Crystal record: La2CdPbO4Br2 (Amm2)

La2CdPbO4Br2 was derived from LaPbO2Br (I4mm; itself a constructed crystal) by replacing 50% of the Pb by Cd in an ordered pattern.

Our DFT code relaxed the cell in r2SCAN, with our DFT code's soft PAW datasets, plane waves to 500 eV, Gaussian smearing of 0.02 eV. That geometry also served for the hybrid HSE06 (our DFT code). A copy was also relaxed with PBEsol (our DFT code).

Computing times, on virtual CPUs of a shared AMD EPYC server
Method | k-points | One run
r2SCAN (our DFT code) | 5×5×5 | 72 s on 1 CPU
PBEsol (our DFT code) | 5×5×5 | 38 s on 1 CPU
rSCAN (VASP) | 5×5×5 | not given
HSE06 (our DFT code) | 3×3×3 | 62 s on 1 CPU
DD-r2SCANH (our DFT code) | 3×3×3 | 98 s on 1 CPU
One run is the wall time to compute the 10-atom cell from scratch, at fixed geometry with those k-points, plus any analysis of its bands, orbitals and charges, which differs between methods. One run of DD-r2SCANH (our DFT code) leaves out the run for its permittivity.

Spin-orbit coupling is left out of the properties listed below, though the crystal holds Pb. The formation energy's elemental references include the Br2 molecule.

The crystal is orthorhombic, Amm2 (No. 38), with a = 5.854 Å, b = 5.855 Å, c = 12.875 Å. Its sites are O 8f (0.254, 0.246, 0.4121); Br 2b (1/2, 0, 0.1843), 2a (0, 0, 0.6865); La 2a (0, 0, 0.3269), 2b (1/2, 0, 0.8261); Cd 2a (0, 0, 0.9694); Pb 2b (1/2, 0, 0.5059).

Band gap (eV): r2SCAN gives 2.52, HSE06 gives 3.36, PBEsol gives 2.03
Formation energy (eV/atom): r2SCAN gives −2.425, PBEsol gives −2.210
Volume per atom (Å³): r2SCAN gives 22.06, PBEsol gives 21.29
Mean static permittivity: r2SCAN gives 16.2, PBEsol gives 17.5
Bulk modulus (GPa): PBEsol gives 28
Harmonic-mean electron mass (m_e): r2SCAN gives 0.976, PBEsol gives 0.902

In r2SCAN the gap is direct in this ordered cell; the valence edge is mainly O p. The hybrid DD-r2SCANH in our DFT code disagrees on the band gap, giving 4.24 eV.

At 0 K, r2SCAN finds no imaginary vibration at the zone centre, though PBEsol in the program VASP finds almost no stiffness against one strain.